Relaxed surfaces of SrBa2Cs3Bi3 (Amm2)

Miller indices refer to the conventional cell with roughly a = 5.5 Å, b = 16.1 Å, c = 9.3 Å. A slab's termination, or an adsorbate's site, needn't be the most stable one. Unless it was free, the lattice is the bulk crystal's, which may come from another functional.

A (100) slab (6 Ba, 9 Bi, 9 Cs and 3 Sr atoms), relaxed in r2SCAN+rVV10 with the first 9 atoms held:
27
Lattice="9.0278 0 0 -4.5139 8.0845 0 0 0 30.9844" pbc="T T F"
Bi 0.083 0 14.032
Cs 5.131 0 14.032
Cs 1.915 3.471 14.032
Cs 6.428 4.613 14.032
Sr 2.425 0 16.953
Ba -1.179 2.161 16.953
Bi 4.432 2.646 16.953
Bi -0.082 5.438 16.953
Ba 3.335 5.923 16.953
Cs 5.229 0 8.091
Cs 1.798 3.34 8.117
Cs 6.312 4.745 8.117
Bi 0.015 0 8.72
Bi 4.4 2.645 10.918
Bi -0.114 5.44 10.918
Sr 2.385 0 11.138
Ba 7.816 2.155 11.214
Ba 3.302 5.929 11.214
Cs 5.263 0 19.816
Cs 1.854 3.482 19.841
Cs 6.368 4.602 19.841
Bi 0.083 0 19.974
Sr 2.601 0 22.55
Bi 4.391 2.65 22.702
Bi -0.123 5.434 22.702
Ba 7.698 2.376 23.032
Ba 3.184 5.709 23.032

A (100) slab (12 Ba, 18 Bi, 18 Cs and 6 Sr atoms), relaxed in r2SCAN+rVV10:
54
Lattice="9.2593 0 0 -0.4572 15.7647 0 0 0 33.9053" pbc="T T F"
Cs 5.137 0.242 7.986
Cs 6.669 12.043 8.024
Cs 1.418 12.525 8.035
Bi 8.604 15.625 8.725
Ba 8.102 2.944 9.981
Bi 4.133 12.722 10.728
Bi 0.357 6.054 10.773
Ba 7.01 8.213 11.042
Ba 2.467 9.488 11.049
Bi 4.797 2.35 11.064
Bi 8.776 11.062 11.058
Sr 3.466 5.302 11.245
Ba 1.854 15.502 11.178
Sr 7.241 14.132 11.359
Cs 6.75 4.248 13.912
Bi 4.452 7.606 13.869
Cs 6.172 11.24 13.948
Cs 1.822 3.163 13.985
Cs 1.637 12.296 14.027
Cs 4.833 15.719 14.082
Cs 0.498 7.784 14.173
Bi 8.787 15.518 14.362
Ba 6.859 7.688 16.834
Ba 3.13 9.796 16.841
Bi 4.575 2.561 16.909
Bi -0.031 5.141 16.927
Sr 3.276 5.58 16.87
Bi -0.283 10.443 16.996
Bi 4.37 13.023 16.978
Sr 7.677 13.462 17.036
Ba 7.988 1.914 17.065
Ba 2.001 15.571 17.071
Bi 4.386 7.636 19.543
Cs 4.899 15.667 19.732
Cs 0.432 7.836 19.823
Cs 6.495 4.414 19.879
Cs 6.223 11.046 19.92
Cs 1.771 3.358 19.957
Cs 1.892 12.131 19.993
Bi -0.406 15.489 20.036
Sr 2.84 6.25 22.546
Ba 6.712 7.62 22.727
Sr 7.868 13.184 22.66
Bi 4.375 3.18 22.847
Bi -0.061 10.232 22.842
Ba 2.609 0.33 22.864
Ba 7.325 1.606 22.857
Bi 4.758 13.936 23.132
Bi 8.991 4.839 23.178
Ba 3.244 10.826 23.925
Bi 4.203 7.743 25.18
Cs 2.268 4.161 25.881
Cs 6.276 4.643 25.87
Cs 0.279 8.124 25.919
